Relaxed surfaces of BaAlGaS4 (Fddd)

Miller indices refer to the conventional cell with roughly a = 20.8 Å, b = 21.7 Å, c = 12.2 Å. A slab's termination, or an adsorbate's site, needn't be the most stable one. Unless it was free, the lattice is the bulk crystal's, which may come from another functional.

A (110) slab (16 Al, 16 Ba, 16 Ga and 64 S atoms), relaxed in r2SCAN+rVV10 with the first 40 atoms held:
112
Lattice="12.2589 0 0 0 15.1699 0 0 0 30.0712" pbc="T T F"
Ga 4.117 4.425 12.321
Ga 8.142 12.01 12.321
Al 10.673 3.841 12.916
Al 1.586 11.426 12.916
Ba 1.532 7.409 13.096
Ba 10.727 14.994 13.096
Ba 7.662 7.475 13.159
Ba 4.597 15.059 13.159
Al 7.715 3.457 13.339
Al 4.544 11.042 13.339
Ga 2.013 2.873 13.934
Ga 10.246 10.458 13.934
S 12.062 2.586 14.207
S 0.197 10.171 14.207
S 3.062 4.881 14.315
S 9.203 4.88 14.301
S 3.056 12.465 14.301
S 9.197 12.466 14.315
S 6.299 2.266 14.592
S 5.96 9.851 14.592
S 2.896 1.411 15.48
S 9.363 8.996 15.48
S 6.132 6.351 15.732
S 12.25 6.366 15.731
S 6.126 13.936 15.732
S 0.009 13.951 15.731
S 9.391 1.038 15.814
S 2.867 8.623 15.814
Ga 7.182 0.776 16.111
Ga 5.077 8.361 16.111
Al 1.479 0.204 16.718
Al 10.78 7.789 16.718
Ba 4.597 3.792 16.917
Ba 10.727 3.792 16.917
Ba 1.532 11.377 16.917
Ba 7.662 11.377 16.917
Al 1.479 7.38 17.117
Al 10.78 14.965 17.117
Ga 7.182 6.809 17.723
Ga 5.077 14.394 17.723
S 6.207 6.268 8.111
S 6.052 13.853 8.111
S 9.009 0.823 8.211
S 0.114 5.959 8.189
S 3.25 8.408 8.211
S 12.145 13.544 8.189
S 4.261 2.156 8.292
S 7.998 9.741 8.292
Ga 1.478 7.483 9.081
Ga 10.781 15.068 9.081
Al 4.757 0.232 9.201
Al 7.501 7.817 9.201
Ba 1.673 3.356 9.32
Ba 7.127 3.443 9.278
Ba 10.586 10.941 9.32
Ba 5.132 11.028 9.278
Al 4.664 7.11 9.456
Al 7.595 14.695 9.456
Ga 11.168 6.438 10.117
Ga 1.091 14.023 10.117
S 8.954 6.355 10.264
S 3.304 13.94 10.264
S 12.238 0.882 10.499
S 0.02 8.467 10.499
S 3.174 5.869 10.649
S 9.084 13.454 10.649
S 6.342 0.799 10.804
S 5.917 8.384 10.804
S 12.097 5.013 11.66
S 0.161 12.598 11.66
S 9.174 2.471 11.912
S 3.085 10.056 11.912
S 3.067 2.421 11.953
S 9.192 10.006 11.953
S 6.305 4.738 12.054
S 5.954 12.323 12.054
S 9.387 6.553 18.05
S 2.872 14.138 18.05
S 0.001 1.216 18.093
S 6.159 1.204 18.12
S 6.1 8.789 18.12
S 12.257 8.801 18.093
S 2.857 6.132 18.34
S 9.402 13.717 18.34
S 8.948 2.972 19.233
S 3.311 10.557 19.233
S 3.135 2.677 19.545
S 6.191 5.449 19.457
S 9.124 10.262 19.545
S 6.068 13.034 19.457
S 12.056 4.794 19.732
S 0.202 12.379 19.732
Ga 2.002 4.666 19.922
Ga 10.257 12.251 19.922
Al 7.732 4.26 20.615
Al 4.527 11.845 20.615
Ba 1.294 0.071 20.748
Ba 8.139 0.383 20.679
Ba 10.965 7.656 20.748
Ba 4.12 7.968 20.679
Al 10.546 3.438 20.852
Ga 4.579 3.749 20.939
Al 1.713 11.023 20.852
Ga 7.68 11.334 20.939
S 11.015 1.511 21.751
S 1.244 9.096 21.751
S 6.371 2.918 21.875
S 9.342 5.086 21.908
S 3.126 5.176 21.861
S 5.888 10.503 21.875
S 2.917 12.671 21.908
S 9.133 12.761 21.861

A (131) slab (16 Al, 16 Ba, 16 Ga and 64 S atoms), relaxed in r2SCAN+rVV10:
112
Lattice="12.1773 0 0 2.9216 19.2839 0 0 0 27.4129" pbc="T T F"
S 6.078 8.71 8.7
S 12.001 10.917 8.722
S 7.869 18.698 8.711
S 13.928 18.719 8.731
Ba 10.64 13.703 8.8
Ba 4.652 13.995 8.824
S 3.153 11.368 8.86
S 7.684 1.744 8.981
Ga 4.092 9.486 8.988
S 8.425 11.59 9.035
S 1.558 1.808 9.074
Al 10.045 10.154 9.074
Ga 10.059 18.984 9.083
Ga 3.913 19.051 9.136
S 6.18 5.059 9.215
S 12.178 5.357 9.152
S 13.732 14.843 9.32
S 7.604 14.917 9.371
S 9.329 8.095 9.488
S 10.919 17.037 9.677
S 4.83 17.128 9.743
Ba 4.613 2.389 9.872
Ba 10.675 2.509 9.886
Al 5.326 6.971 9.933
S 3.1 7.528 9.863
Al 13.178 16.991 9.915
Al 7.1 17.05 9.978
Ga 10.703 6.584 10.4
Ga 1.421 5.908 10.795
Al 7.133 5.143 11.251
Ba 13.562 10.076 11.267
S 9.351 5.006 11.451
Ba 7.481 9.92 11.466
Al 8.051 14.678 11.598
Al 14.145 14.677 11.554
S 2.929 4.514 11.734
S 4.225 14.447 11.82
S 10.31 14.456 11.807
S 6.185 7.059 12.03
S 12.228 7.232 12.04
S 13.662 16.805 12.124
S 4.478 10.568 12.246
S 7.58 16.823 12.181
S 3.133 0.839 12.349
S 9.191 0.851 12.299
S 10.567 10.565 12.254
S 6.235 3.465 12.497
S 13.375 12.941 12.714
S 12.061 3.05 12.797
S 7.304 12.951 12.794
Ga 5.048 12.685 12.947
Ga 11.103 12.689 12.926
Al 2.094 2.763 12.987
Ba 4.525 17.392 13.09
Ba 10.628 17.4 13.092
Ga 7.675 2.086 13.514
Ga 10.673 1.571 13.899
Ba 4.567 5.548 14.323
Ba 10.641 5.541 14.321
Al 4.076 0.894 14.426
Ga 4.044 10.255 14.466
Ga 10.167 10.251 14.486
S 6.287 0.606 14.616
S 1.788 9.99 14.619
S 7.894 9.999 14.699
S 12.113 0.192 14.915
S 3.037 2.817 15.064
S 9.156 2.806 15.114
S 1.512 6.118 15.232
S 4.614 12.373 15.167
S 10.702 12.376 15.159
S 7.607 6.135 15.289
S 9.041 15.708 15.373
S 2.907 15.882 15.383
S 4.867 8.494 15.593
S 10.959 8.484 15.605
S 6.163 18.427 15.678
Al 13.218 8.263 15.815
Al 7.125 8.263 15.859
Ba 13.788 13.02 15.947
S 11.918 17.934 15.962
Ba 7.707 12.864 16.146
Al 14.136 17.797 16.161
Ga 7.672 17.032 16.618
Ga 10.566 16.356 17.012
Al 1.992 5.891 17.435
Ba 7.673 1.147 17.527
Ba 1.558 1.267 17.541
Al 8.092 5.95 17.498
Al 3.766 15.969 17.48
S 5.992 15.412 17.55
S 4.262 5.813 17.67
S 10.351 5.903 17.736
S 11.941 14.846 17.925
S 1.488 8.023 18.041
S 7.538 8.097 18.093
S 2.913 17.881 18.197
S 4.613 1.848 18.339
Ga 5.179 3.89 18.277
Ga 11.21 3.956 18.33
Al 11.224 12.786 18.339
S 9.092 17.584 18.261
S 10.664 1.912 18.432
S 12.844 11.351 18.377
Ga 5 13.454 18.425
Ba 4.44 8.945 18.589
Ba 10.63 9.237 18.613
S 5.939 11.572 18.552
S 1.223 4.243 18.702
S 7.342 4.221 18.682
S 9.268 12.024 18.691
S 3.014 14.23 18.713

A (010) slab (8 Al, 8 Ba, 8 Ga and 32 S atoms), relaxed in r2SCAN+rVV10 with the first 12 atoms held:
56
Lattice="12.1773 0 0 -6.0068 10.5927 0 0 0 26.773" pbc="T T F"
S 6.086 0.012 12.332
S 3.085 5.3 12.343
S 9.174 5.293 12.343
S 6.174 10.581 12.332
Ba 6.13 5.296 13.318
Ba 3.044 0 13.409
Ba 9.133 0 13.364
Ba 0.041 5.296 13.364
S 1.54 2.646 14.385
S 7.619 2.645 14.395
S -1.458 7.946 14.385
S 4.64 7.948 14.395
Ba 3.044 0 8.35
Ba 6.13 5.296 8.389
S 0.033 0.022 8.912
S 3.103 5.273 8.89
S 9.156 5.319 8.89
S 0.049 10.571 8.912
Al 6.678 1.358 10.607
S 8.887 1.712 10.571
Ga 9.671 3.81 10.611
Ga 3.496 3.867 10.64
Ga -3.414 6.726 10.64
Ga 2.588 6.783 10.611
S 3.373 8.881 10.571
Al 5.581 9.235 10.607
Al 0.405 1.459 10.658
S 2.692 1.766 10.708
S 5.788 3.439 10.684
S -0.256 3.559 10.657
S 0.338 7.034 10.657
S 6.471 7.154 10.684
S -2.61 8.827 10.708
Al -0.323 9.134 10.658
S 10.845 0.56 16.045
S -1.412 4.084 16.016
S 1.494 6.508 16.016
S 1.414 10.032 16.045
S 4.405 1.116 16.106
Al 6.557 1.581 16.087
Ga 0.09 2.304 16.085
Ga 3.078 2.951 16.117
Al 8.516 3.832 16.109
S 4.521 4.664 16.131
S 7.738 5.928 16.131
Al 3.743 6.761 16.109
Ga -2.996 7.641 16.117
Ga -0.009 8.288 16.085
Al 5.702 9.012 16.087
S -4.323 9.477 16.106
S 7.641 2.616 17.819
S 1.509 2.657 17.835
S -1.428 7.936 17.835
S 4.618 7.976 17.819
Ba 0.041 5.296 18.315
Ba 9.133 0 18.399

A (111) slab (16 Al, 16 Ba, 16 Ga and 64 S atoms), relaxed in r2SCAN+rVV10 with the first 69 atoms held:
112
Lattice="12.1773 0 0 -3.0852 12.1433 0 0 0 35.4517" pbc="T T F"
S 1.876 2.184 12.446
S 7.964 2.215 12.461
S -0.113 8.155 12.649
Al 4.13 2.064 12.713
Al 10.219 2.08 12.721
Ba -1.502 11.096 12.785
Ba 4.587 11.137 12.805
Al 2.094 8.01 12.972
S 7.634 12.07 13.244
S 3.097 5.992 13.258
S 9.177 5.983 13.252
S 1.54 12.06 13.266
Ga 7.677 7.674 13.686
Ga -1.507 7.372 14.308
S 4.631 2.987 14.728
S 10.713 2.977 14.749
S 3.073 9.055 14.735
S 9.171 9.064 14.741
Al 4.077 7.037 15.021
Ba 1.584 3.91 15.188
Ba 7.672 3.951 15.208
Al 5.126 0.839 15.28
Al 11.214 0.824 15.272
S 6.283 6.891 15.344
S 1.291 0.688 15.533
S 7.38 0.719 15.548
S -0.053 6.642 15.855
S 3.22 6.126 16.92
S 7.348 12.044 17.152
S 1.26 12.079 17.169
S 9.061 5.88 17.432
Ga -1.023 11.927 17.438
Ga 5.065 11.927 17.438
Ba 7.672 8.827 17.571
Ba 1.584 8.868 17.591
Al -0.909 5.716 17.746
S 0.07 3.685 18.018
S 6.168 3.674 18.015
S -1.461 9.744 18.02
S 4.628 9.747 18.014
Ga 4.674 5.364 18.452
Ga 7.667 5.062 19.074
S 1.624 0.683 19.506
S 7.713 0.68 19.512
S 0.094 6.742 19.507
S 6.173 6.752 19.511
Al 1.073 4.711 19.78
Ba 10.757 1.559 19.934
Ba 4.669 1.6 19.954
S 3.28 4.547 20.094
Ga -1.898 10.643 20.088
Ga 4.19 10.643 20.088
S 1.907 10.526 20.373
S 7.996 10.491 20.357
S 9.121 4.301 20.606
S 0.216 3.785 21.671
S -1.128 9.739 21.993
S 4.961 9.708 21.978
S 6.058 3.535 22.181
Al 7.215 9.587 22.246
Ba -1.42 6.517 22.337
Ba 4.669 6.476 22.317
Al 1.127 9.603 22.253
Al 8.264 3.39 22.504
S 3.17 1.363 22.784
S 9.268 1.372 22.79
S 7.71 7.439 22.798
S 1.627 7.45 22.776
Ga 1.671 3.054 23.218
S 2.852 10.544 7.745
S -0.124 8.249 8.393
S 5.868 8.216 8.549
Al 4.495 9.906 9.002
Ga 1.411 9.791 9.245
Ga -1.407 9.725 9.346
S 7.582 5.195 9.817
S 1.474 5.248 9.876
S -0.137 11.416 9.896
S 5.931 11.279 10.012
Al 6.895 9.26 10.25
Ba 4.506 6.067 10.362
Ba 10.583 6.107 10.366
S 9.109 9.091 10.631
S 4.892 2.905 10.788
S 10.976 2.958 10.812
Ga 0.957 3.482 10.922
Ga 7.049 3.45 10.889
S 2.845 8.991 10.913
S 6.145 8.337 12.187
Ga 4.723 2.717 23.908
S 9.275 4.427 24.245
S 3.164 4.465 24.225
S 1.59 10.484 24.305
S 7.708 10.479 24.292
Ba -1.45 11.49 24.589
Al 10.189 2.349 24.686
Al 2.108 8.334 24.803
Al 8.154 8.314 24.828
Ba 4.616 11.691 24.794
S 0.317 2.259 24.907
S -1.751 8.322 25.126
S 4.368 8.33 25.11
S 5.723 1.892 25.645
S 9.417 1.459 26.519
Ga -0.848 6.907 26.557
Ga 5.238 6.929 26.586
S 7.429 7.303 26.678
S 1.326 7.433 26.696
Ba 7.697 3.999 26.919
Ba 1.731 4.343 26.961
S 10.834 5.105 27.555
S 4.648 5.231 27.724
